Relaxed structures from a DFT study of Si on Zn's site in ZnO (P63mc)

They can include metastable forms, forms that only their symmetry keeps from distorting, and reference structures, such as a clean host or a free molecule. Many lattices were held, and may come from another functional. Learned potentials proposed many of the starting structures, and made any amorphous part.

A supercell with the defect (36 O, 1 Si and 35 Zn atoms, charge +2), relaxed in HSE06:
72
Lattice="1.6177 -8.4059 -5.2115 -1.6177 8.4059 -5.2115 9.7063 0 -5.2115" pbc="T T T"
O 8.075 -0.934 -13.659
Zn 9.698 -1.863 -13.047
Zn 8.087 0.929 -13.038
O 8.082 -4.662 -11.076
O 6.444 -1.899 -11.051
O 9.724 -1.825 -11.062
O 4.848 0.938 -11.082
O 8.116 0.934 -11.053
O 8.098 6.55 -11.055
O 6.466 3.742 -11.042
Zn 6.515 -3.732 -10.408
Zn 9.711 -3.712 -10.442
Zn 1.629 -0.939 -10.426
Zn 4.853 -0.928 -10.41
Zn 8.075 -0.942 -10.431
Zn 3.24 1.868 -10.431
Zn 6.478 1.871 -10.428
Zn 4.85 4.683 -10.428
Zn 8.09 4.682 -10.435
O 8.079 -6.526 -8.455
O 3.237 -3.756 -8.455
O 6.466 -3.745 -8.454
O 9.704 -3.729 -8.464
O 8.089 -0.936 -8.455
O 8.097 4.675 -8.455
O 1.624 -0.918 -8.432
O 4.85 -0.918 -8.419
O 0.014 1.853 -8.435
O 3.237 1.866 -8.449
O 6.457 1.861 -8.433
O 1.635 4.662 -8.428
O 4.831 4.666 -8.433
Zn 1.628 0.938 -7.867
Zn 4.847 0.942 -7.862
Zn 3.236 3.721 -7.864
Zn 6.514 -7.49 -7.823
Zn 1.604 -4.668 -7.801
Zn 8.102 -4.656 -7.804
Zn 4.855 -4.626 -7.822
Zn 3.232 -1.879 -7.831
Zn 6.48 -1.864 -7.822
Zn 9.704 -1.868 -7.822
Zn 8.086 0.925 -7.827
Zn -0.012 3.737 -7.849
Zn 6.478 3.747 -7.849
Zn 1.62 6.529 -7.803
Zn 4.848 6.541 -7.825
O 3.252 -7.47 -5.872
O 4.856 -4.684 -5.872
O 0.008 3.725 -5.864
O 1.617 -4.675 -5.828
O 3.235 -1.87 -5.85
O 6.445 -1.837 -5.839
O 8.052 0.939 -5.842
O 1.641 6.5 -5.824
O 1.879 1.082 -5.741
O 4.596 1.085 -5.74
O 3.237 3.435 -5.742
Zn 1.612 -6.549 -5.219
Zn 3.237 -3.751 -5.212
Zn 1.636 -0.975 -5.197
Zn 4.831 -0.971 -5.197
Zn 8.092 -0.936 -5.213
Zn -0.032 1.903 -5.198
Si 3.236 1.866 -5.204
Zn 6.504 1.919 -5.198
Zn 1.57 4.66 -5.197
O 3.236 1.868 -3.543
O 1.634 -0.927 -3.243
O 4.837 -0.919 -3.243
O 0.01 1.868 -3.244
Zn 1.577 0.909 -2.612

A supercell with the defect (36 O, 1 Si and 35 Zn atoms, charge +2), relaxed in PBEsol:
72
Lattice="1.6177 -8.4059 -5.2115 -1.6177 8.4059 -5.2115 9.7063 0 -5.2115" pbc="T T T"
O 8.075 -0.933 -13.661
Zn 9.697 -1.864 -13.047
Zn 8.083 0.929 -13.037
O 8.083 -4.662 -11.079
O 6.444 -1.898 -11.053
O 9.723 -1.826 -11.064
O 4.848 0.938 -11.078
O 8.113 0.932 -11.054
O 8.1 6.548 -11.057
O 6.467 3.742 -11.043
Zn 6.515 -3.731 -10.408
Zn 9.71 -3.712 -10.442
Zn 1.63 -0.939 -10.424
Zn 4.855 -0.926 -10.407
Zn 8.074 -0.944 -10.43
Zn 3.239 1.869 -10.426
Zn 6.478 1.872 -10.426
Zn 4.851 4.684 -10.425
Zn 8.091 4.681 -10.435
O 8.077 -6.525 -8.456
O 3.236 -3.756 -8.457
O 6.465 -3.746 -8.455
O 9.702 -3.728 -8.466
O 8.09 -0.937 -8.457
O 8.097 4.675 -8.458
O 1.624 -0.921 -8.433
O 4.852 -0.922 -8.42
O 0.009 1.853 -8.436
O 3.236 1.866 -8.446
O 6.46 1.862 -8.434
O 1.632 4.664 -8.43
O 4.832 4.668 -8.434
Zn 1.624 0.937 -7.864
Zn 4.85 0.94 -7.86
Zn 3.236 3.725 -7.862
Zn 6.512 -7.488 -7.818
Zn 1.604 -4.669 -7.8
Zn 8.101 -4.655 -7.803
Zn 4.854 -4.627 -7.817
Zn 3.233 -1.881 -7.831
Zn 6.482 -1.866 -7.821
Zn 9.706 -1.867 -7.821
Zn 8.088 0.924 -7.826
Zn -0.014 3.738 -7.85
Zn 6.479 3.747 -7.85
Zn 1.62 6.531 -7.802
Zn 4.847 6.543 -7.824
O 3.251 -7.47 -5.868
O 4.856 -4.683 -5.869
O 3.236 -1.869 -5.852
O 0.008 3.725 -5.868
O 1.617 -4.675 -5.83
O 6.449 -1.838 -5.841
O 8.054 0.938 -5.844
O 1.642 6.502 -5.826
O 1.865 1.074 -5.749
O 4.61 1.078 -5.747
O 3.236 3.45 -5.749
Zn 1.611 -6.549 -5.217
Zn 3.237 -3.748 -5.21
Zn 1.634 -0.975 -5.198
Zn 4.834 -0.971 -5.198
Zn 8.095 -0.937 -5.213
Zn -0.034 1.901 -5.199
Si 3.236 1.866 -5.205
Zn 6.505 1.918 -5.198
Zn 1.571 4.662 -5.198
O 3.235 1.868 -3.527
O 1.635 -0.927 -3.244
O 4.837 -0.918 -3.245
O 0.009 1.868 -3.245
Zn 1.578 0.91 -2.607

A supercell with the defect (36 O, 1 Si and 35 Zn atoms, charge +2), relaxed in RPBE:
72
Lattice="1.6177 -8.4059 -5.2115 -1.6177 8.4059 -5.2115 9.7063 0 -5.2115" pbc="T T T"
O 8.072 -0.933 -13.664
Zn 9.694 -1.864 -13.054
Zn 8.074 0.93 -13.041
O 8.078 -4.663 -11.085
O 6.434 -1.9 -11.055
O 9.72 -1.821 -11.07
O 4.846 0.944 -11.072
O 8.113 0.928 -11.056
O 8.108 6.549 -11.06
O 6.467 3.744 -11.04
Zn 9.704 -3.709 -10.451
Zn 6.503 -3.736 -10.415
Zn 1.638 -0.938 -10.421
Zn 4.854 -0.918 -10.397
Zn 8.065 -0.949 -10.436
Zn 3.239 1.872 -10.407
Zn 6.481 1.872 -10.423
Zn 4.85 4.687 -10.423
Zn 8.101 4.677 -10.443
O 8.071 -6.522 -8.459
O 3.239 -3.766 -8.46
O 6.46 -3.752 -8.458
O 9.699 -3.725 -8.473
O 8.09 -0.94 -8.461
O 8.102 4.674 -8.463
O 1.626 -0.922 -8.429
O 4.853 -0.922 -8.41
O 0.007 1.85 -8.433
O 3.237 1.865 -8.428
O 6.463 1.86 -8.43
O 1.632 4.667 -8.425
O 4.829 4.672 -8.43
Zn 1.62 0.934 -7.85
Zn -0.018 3.738 -7.859
Zn 6.48 3.751 -7.858
Zn 6.501 -7.478 -7.813
Zn 1.604 -4.673 -7.798
Zn 8.101 -4.653 -7.803
Zn 4.853 -4.641 -7.811
Zn 3.234 -1.892 -7.834
Zn 6.485 -1.874 -7.824
Zn 9.712 -1.863 -7.826
Zn 4.856 0.939 -7.844
Zn 8.095 0.922 -7.831
Zn 3.234 3.729 -7.848
Zn 1.62 6.537 -7.802
Zn 4.839 6.55 -7.828
O 3.256 -7.468 -5.862
O 4.856 -4.684 -5.862
O 3.236 -1.867 -5.853
O 0.014 3.717 -5.875
O 1.616 -4.677 -5.825
O 6.45 -1.835 -5.843
O 8.052 0.935 -5.847
O 1.648 6.501 -5.823
O 1.871 1.076 -5.745
O 4.606 1.082 -5.742
O 3.236 3.442 -5.745
Zn 1.61 -6.554 -5.216
Zn 3.236 -3.744 -5.206
Zn 1.63 -0.967 -5.205
Zn 4.836 -0.96 -5.205
Zn 8.101 -0.94 -5.218
Zn -0.026 1.89 -5.207
Si 3.236 1.865 -5.203
Zn 6.499 1.913 -5.206
Zn 1.579 4.657 -5.206
O 3.234 1.869 -3.533
O 1.637 -0.92 -3.247
O 4.833 -0.908 -3.248
O 0.016 1.866 -3.248
Zn 1.591 0.918 -2.602

A supercell with the defect (36 O, 1 Si and 35 Zn atoms, charge +2), relaxed in r2SCAN:
72
Lattice="1.6177 -8.4059 -5.2115 -1.6177 8.4059 -5.2115 9.7063 0 -5.2115" pbc="T T T"
O 8.076 -0.933 -13.66
Zn 9.698 -1.863 -13.049
Zn 8.082 0.93 -13.038
O 8.08 -4.662 -11.078
O 6.442 -1.897 -11.052
O 9.723 -1.826 -11.064
O 4.847 0.94 -11.079
O 8.113 0.931 -11.054
O 8.101 6.548 -11.058
O 6.467 3.742 -11.042
Zn 6.511 -3.731 -10.41
Zn 9.708 -3.713 -10.445
Zn 1.631 -0.941 -10.424
Zn 4.853 -0.924 -10.406
Zn 8.073 -0.945 -10.431
Zn 3.237 1.868 -10.426
Zn 6.478 1.871 -10.425
Zn 4.851 4.683 -10.425
Zn 8.094 4.679 -10.438
O 8.076 -6.524 -8.456
O 3.239 -3.758 -8.458
O 6.465 -3.746 -8.456
O 9.703 -3.728 -8.466
O 8.09 -0.937 -8.457
O 8.099 4.675 -8.458
O 1.627 -0.92 -8.432
O 4.853 -0.919 -8.417
O 0.011 1.852 -8.434
O 3.237 1.865 -8.445
O 6.459 1.862 -8.432
O 1.634 4.663 -8.428
O 4.83 4.668 -8.432
Zn 1.625 0.936 -7.862
Zn 4.849 0.941 -7.856
Zn -0.014 3.738 -7.851
Zn 3.235 3.723 -7.859
Zn 6.48 3.749 -7.852
Zn 6.509 -7.486 -7.819
Zn 1.605 -4.669 -7.802
Zn 8.101 -4.654 -7.803
Zn 4.855 -4.63 -7.816
Zn 3.234 -1.883 -7.831
Zn 6.482 -1.866 -7.821
Zn 9.707 -1.866 -7.824
Zn 8.088 0.924 -7.826
Zn 1.62 6.532 -7.805
Zn 4.846 6.544 -7.824
O 3.25 -7.471 -5.868
O 4.856 -4.683 -5.867
O 3.236 -1.869 -5.851
O 0.01 3.723 -5.868
O 1.616 -4.677 -5.829
O 6.447 -1.838 -5.84
O 8.052 0.937 -5.843
O 1.643 6.501 -5.827
O 1.875 1.08 -5.744
O 4.6 1.084 -5.742
O 3.236 3.438 -5.744
Zn 1.609 -6.55 -5.216
Zn 3.235 -3.749 -5.21
Zn 1.633 -0.973 -5.2
Zn 4.834 -0.967 -5.2
Zn 8.095 -0.94 -5.214
Zn -0.032 1.898 -5.201
Si 3.236 1.866 -5.202
Zn 6.502 1.916 -5.201
Zn 1.574 4.661 -5.201
O 3.235 1.869 -3.537
O 1.636 -0.925 -3.245
O 4.838 -0.916 -3.245
O 0.011 1.868 -3.245
Zn 1.58 0.912 -2.608
